Relaxed structures: P-3m1 SnS2(0001) on I41/amd HfSiO4(101)

7 cells of SnS2(0001) on 3 of HfSiO4(101), with [1-100] along [010]; the film is strained by +3.7% and +3.3% in the plane and −3.1% along its normal. The learned potential PET-MAD placed the film on the substrate, for up to three pairs of terminations. DFT then relaxed up to 6 Å on each side of the interface, with the rest of the substrate held and the rest of the film rigid, and the same atoms of each slab alone.

The interface (30 Hf, 120 O, 56 S, 30 Si and 28 Sn atoms), relaxed in r2SCAN+rVV10:
264
Lattice="-3.8999 5.2712 0 -8.737 -10.5424 0 0 0 57.6" pbc="T T F"
O -8.768 -8.944 7.162
O -11.118 -5.77 7.162
O -5.606 -5.77 7.162
O -7.156 -3.673 7.162
O -3.993 -0.499 7.162
O -5.543 1.599 7.162
Hf -9.748 -7.213 7.332
Hf -8.136 -1.941 7.332
Hf -2.623 -1.942 7.332
O -9.76 -3.145 7.621
O -4.248 -3.145 7.621
O -2.636 2.126 7.621
Si -12.359 -5.066 7.902
Si -6.846 -5.066 7.902
Si -5.234 0.205 7.902
O -8.188 -6.057 7.979
O -6.575 -0.786 7.979
O -1.063 -0.786 7.979
Si -9.682 -3.084 9.199
Si -4.17 -3.084 9.199
Si -2.558 2.187 9.199
O -9.96 -7.368 9.345
O -8.348 -2.097 9.345
O -2.836 -2.097 9.345
O -12.233 -4.971 9.581
O -6.721 -4.971 9.581
O -5.108 0.3 9.581
O -7.049 -7.775 10.01
O -9.5 -4.466 10.009
O -3.987 -4.466 10.009
O -5.436 -2.503 10.01
O -2.375 0.805 10.009
O -3.824 2.768 10.01
Hf -8.432 -6.237 10.297
Hf -6.819 -0.965 10.297
Hf -1.307 -0.966 10.297
Hf -11.247 -4.242 11.371
Hf -5.735 -4.241 11.371
Hf -4.123 1.03 11.371
O -8.776 -8.005 11.72
O -10.223 -6.051 11.72
O -7.164 -2.734 11.72
O -8.611 -0.78 11.72
O -3.099 -0.78 11.72
O -5.551 2.537 11.72
O -7.47 -5.527 11.983
O -5.858 -0.256 11.983
O -0.346 -0.256 11.983
Si -10.087 -7.463 12.493
O -9.779 -3.157 12.474
O -4.267 -3.157 12.474
Si -8.475 -2.192 12.493
Si -2.963 -2.192 12.493
O -2.654 2.115 12.474
Si -7.331 -5.424 13.596
O -11.539 -4.459 13.616
O -6.027 -4.459 13.616
Si -5.719 -0.153 13.596
Si -0.206 -0.153 13.596
O -4.415 0.812 13.616
O -9.948 -7.36 14.106
O -8.336 -2.089 14.106
O -2.823 -2.089 14.106
O -7.192 -6.83 14.393
O -8.635 -4.879 14.393
O -5.58 -1.559 14.393
O -7.023 0.392 14.393
O -1.51 0.392 14.393
O -3.967 3.712 14.393
Hf -10.087 -3.385 14.699
Hf -4.575 -3.385 14.699
Hf -2.963 1.886 14.699
Hf -8.944 -6.617 15.802
Hf -7.331 -1.346 15.802
Hf -1.819 -1.346 15.802
O -7.939 -8.443 16.108
O -10.396 -5.122 16.108
O -4.883 -5.122 16.108
O -6.327 -3.171 16.108
O -3.271 0.149 16.108
O -4.714 2.1 16.108
O -9.083 -2.642 16.394
O -3.571 -2.642 16.394
O -1.958 2.63 16.394
O -7.491 -5.542 16.885
Si -11.7 -4.578 16.905
Si -6.187 -4.578 16.905
O -5.879 -0.271 16.885
O -0.367 -0.271 16.885
Si -4.575 0.693 16.905
Si -10.556 -7.81 18.007
O -9.252 -6.845 18.027
Si -8.944 -2.539 18.007
Si -3.431 -2.539 18.007
O -7.639 -1.574 18.027
O -2.127 -1.574 18.027
O -11.56 -4.475 18.517
O -6.048 -4.475 18.517
O -4.436 0.797 18.517
O -6.348 -7.265 18.804
O -8.804 -3.945 18.804
O -3.292 -3.945 18.804
O -4.735 -1.994 18.804
O -1.68 1.326 18.804
O -3.123 3.277 18.804
Hf -7.8 -5.771 19.11
Hf -6.187 -0.499 19.11
Hf -0.675 -0.5 19.11
Hf -10.556 -3.731 20.213
Hf -5.044 -3.731 20.213
Hf -3.431 1.54 20.213
O -8.108 -7.508 20.519
O -9.551 -5.557 20.519
O -6.496 -2.237 20.519
O -7.939 -0.286 20.519
O -2.427 -0.286 20.519
O -4.883 3.034 20.519
O -12.307 -5.027 20.806
O -6.795 -5.027 20.806
O -5.183 0.244 20.806
Si -9.412 -6.964 21.316
O -9.104 -2.657 21.296
O -3.591 -2.657 21.296
Si -7.8 -1.692 21.316
Si -2.288 -1.692 21.316
O -1.979 2.614 21.296
Si -12.168 -4.925 22.419
Si -6.656 -4.925 22.419
O -10.864 -3.96 22.438
O -5.352 -3.96 22.438
Si -5.044 0.347 22.419
O -3.74 1.311 22.438
O -9.286 -6.87 22.939
O -7.675 -1.6 22.936
O -2.159 -1.597 22.937
O -6.524 -6.338 23.198
O -7.969 -4.384 23.198
O -4.91 -1.068 23.192
O -6.357 0.888 23.192
O -0.846 0.887 23.195
O -3.3 4.203 23.195
Hf -9.407 -2.882 23.54
Hf -3.891 -2.879 23.535
Hf -2.278 2.393 23.546
Hf -8.306 -6.144 24.619
Hf -6.693 -0.874 24.607
Hf -1.177 -0.871 24.614
O -7.257 -7.929 24.913
O -9.706 -4.62 24.913
O -4.195 -4.621 24.894
O -5.645 -2.659 24.894
O -2.579 0.652 24.913
O -4.029 2.614 24.914
O -10.025 -7.416 25.335
O -8.429 -2.16 25.32
O -2.901 -2.15 25.324
O -12.31 -5.028 25.58
O -6.796 -5.026 25.588
O -5.189 0.241 25.573
Si -10.983 -4.046 25.721
Si -5.466 -4.044 25.701
Si -3.861 1.221 25.717
O -8.551 -6.324 26.946
O -6.95 -1.065 26.892
Si -9.89 -7.314 26.999
Si -8.283 -2.051 26.975
Si -2.776 -2.056 26.983
O -1.442 -1.066 26.961
O -10.901 -3.985 27.307
O -5.372 -3.973 27.281
O -3.791 1.271 27.3
Hf -12.526 -5.186 27.641
Hf -6.99 -5.171 27.637
Hf -5.417 0.069 27.627
O -5.614 -6.624 27.747
O -4.034 -1.374 27.729
O -6.387 1.817 27.736
O -9.604 -8.709 27.755
O -11.14 -6.634 27.756
O -7.98 -3.43 27.752
S -9.052 -6.667 30.349
S -6.105 -4.473 30.303
S -9.546 -2.96 30.324
S -6.386 -0.61 30.269
S -8.675 -10.459 30.401
S -2.92 -2.129 30.373
S -3.384 1.591 30.359
Sn -5.118 -2.38 31.687
Sn -8.689 -0.941 31.682
Sn -7.754 -8.39 31.79
Sn -11.245 -6.957 31.752
Sn -8.25 -4.671 31.791
Sn -2.148 -0.151 31.836
Sn -5.551 1.402 31.788
S -3.908 -4.198 33.088
S -7.295 -2.609 33.096
S -9.94 -8.677 33.191
S -6.89 -6.4 33.211
S -10.416 -4.939 33.199
S -4.335 -0.406 33.212
S -4.672 3.388 33.224
S -8.67 -10.429 36.112
S -9.093 -6.664 36.112
S -6.04 -4.405 36.112
S -9.517 -2.899 36.112
S -2.986 -2.146 36.112
S -6.463 -0.64 36.112
S -3.41 1.619 36.112
Sn -7.793 -8.421 37.529
Sn -11.27 -6.915 37.529
Sn -8.217 -4.656 37.529
Sn -5.163 -2.397 37.529
Sn -8.64 -0.891 37.529
Sn -2.11 -0.138 37.529
Sn -5.586 1.368 37.529
S -9.97 -8.672 38.947
S -6.917 -6.413 38.947
S -10.393 -4.907 38.947
S -3.863 -4.154 38.947
S -7.34 -2.648 38.947
S -4.287 -0.389 38.947
S -4.71 3.376 38.947
S -8.67 -10.429 41.854
S -9.093 -6.664 41.854
S -6.04 -4.405 41.854
S -9.517 -2.899 41.854
S -2.986 -2.146 41.854
S -6.463 -0.64 41.854
S -3.41 1.619 41.854
Sn -7.793 -8.421 43.272
Sn -11.27 -6.915 43.272
Sn -8.217 -4.656 43.272
Sn -5.163 -2.397 43.272
Sn -8.64 -0.891 43.272
Sn -2.11 -0.138 43.272
Sn -5.586 1.368 43.272
S -9.97 -8.672 44.69
S -6.917 -6.413 44.69
S -10.393 -4.907 44.69
S -3.863 -4.154 44.69
S -7.34 -2.648 44.69
S -4.287 -0.389 44.69
S -4.71 3.376 44.69
S -8.671 -10.428 47.609
S -9.094 -6.662 47.609
S -6.04 -4.403 47.609
S -9.517 -2.897 47.609
S -2.987 -2.144 47.609
S -6.464 -0.638 47.609
S -3.41 1.621 47.609
Sn -7.794 -8.418 49.029
Sn -11.271 -6.912 49.029
Sn -8.217 -4.653 49.029
Sn -5.164 -2.394 49.029
Sn -8.64 -0.888 49.029
Sn -2.11 -0.135 49.029
Sn -5.587 1.371 49.029
S -9.973 -8.669 50.447
S -6.919 -6.41 50.447
S -10.396 -4.904 50.447
S -3.866 -4.151 50.447
S -7.342 -2.645 50.447
S -4.289 -0.385 50.447
S -4.712 3.38 50.447

The strained slab of P-3m1 SnS2(0001) alone (56 S and 28 Sn atoms), relaxed in r2SCAN+rVV10:
84
Lattice="-3.8999 5.2712 0 -8.737 -10.5424 0 0 0 33.6" pbc="T T F"
S -8.669 -10.432 6.765
S -9.092 -6.667 6.765
S -6.039 -4.407 6.765
S -9.516 -2.901 6.765
S -2.986 -2.148 6.765
S -6.462 -0.642 6.765
S -3.409 1.617 6.765
Sn -7.792 -8.424 8.18
Sn -11.269 -6.918 8.18
Sn -8.215 -4.659 8.18
Sn -5.162 -2.4 8.18
Sn -8.639 -0.893 8.18
Sn -2.108 -0.14 8.18
Sn -5.585 1.366 8.18
S -9.969 -8.675 9.598
S -6.916 -6.416 9.598
S -10.393 -4.91 9.598
S -3.862 -4.157 9.598
S -7.339 -2.651 9.598
S -4.286 -0.392 9.598
S -4.709 3.373 9.598
S -8.67 -10.435 12.5
S -9.093 -6.669 12.5
S -6.039 -4.41 12.5
S -9.516 -2.904 12.5
S -2.986 -2.151 12.5
S -6.463 -0.645 12.5
S -3.409 1.614 12.5
Sn -7.793 -8.427 13.918
Sn -11.27 -6.921 13.918
Sn -8.216 -4.661 13.918
Sn -5.163 -2.402 13.918
Sn -8.639 -0.896 13.918
Sn -2.109 -0.143 13.918
Sn -5.586 1.363 13.918
S -9.97 -8.678 15.336
S -6.916 -6.418 15.336
S -10.393 -4.912 15.336
S -3.863 -4.159 15.336
S -7.339 -2.653 15.336
S -4.286 -0.394 15.336
S -4.709 3.371 15.336
S -8.67 -10.435 18.243
S -9.093 -6.669 18.243
S -6.039 -4.41 18.243
S -9.516 -2.904 18.243
S -2.986 -2.151 18.243
S -6.463 -0.645 18.243
S -3.409 1.614 18.243
Sn -7.793 -8.427 19.66
Sn -11.27 -6.921 19.66
Sn -8.216 -4.661 19.66
Sn -5.163 -2.402 19.66
Sn -8.639 -0.896 19.66
Sn -2.109 -0.143 19.66
Sn -5.586 1.363 19.66
S -9.97 -8.678 21.078
S -6.916 -6.418 21.078
S -10.393 -4.912 21.078
S -3.863 -4.159 21.078
S -7.339 -2.653 21.078
S -4.286 -0.394 21.078
S -4.709 3.371 21.078
S -8.67 -10.433 23.998
S -9.093 -6.668 23.998
S -6.04 -4.409 23.998
S -9.517 -2.903 23.998
S -2.987 -2.15 23.998
S -6.463 -0.644 23.998
S -3.41 1.615 23.998
Sn -7.793 -8.424 25.417
Sn -11.27 -6.918 25.417
Sn -8.217 -4.659 25.417
Sn -5.163 -2.4 25.417
Sn -8.64 -0.894 25.417
Sn -2.11 -0.141 25.417
Sn -5.586 1.365 25.417
S -9.972 -8.674 26.835
S -6.919 -6.415 26.835
S -10.395 -4.909 26.835
S -3.865 -4.156 26.835
S -7.342 -2.65 26.835
S -4.288 -0.391 26.835
S -4.712 3.374 26.835
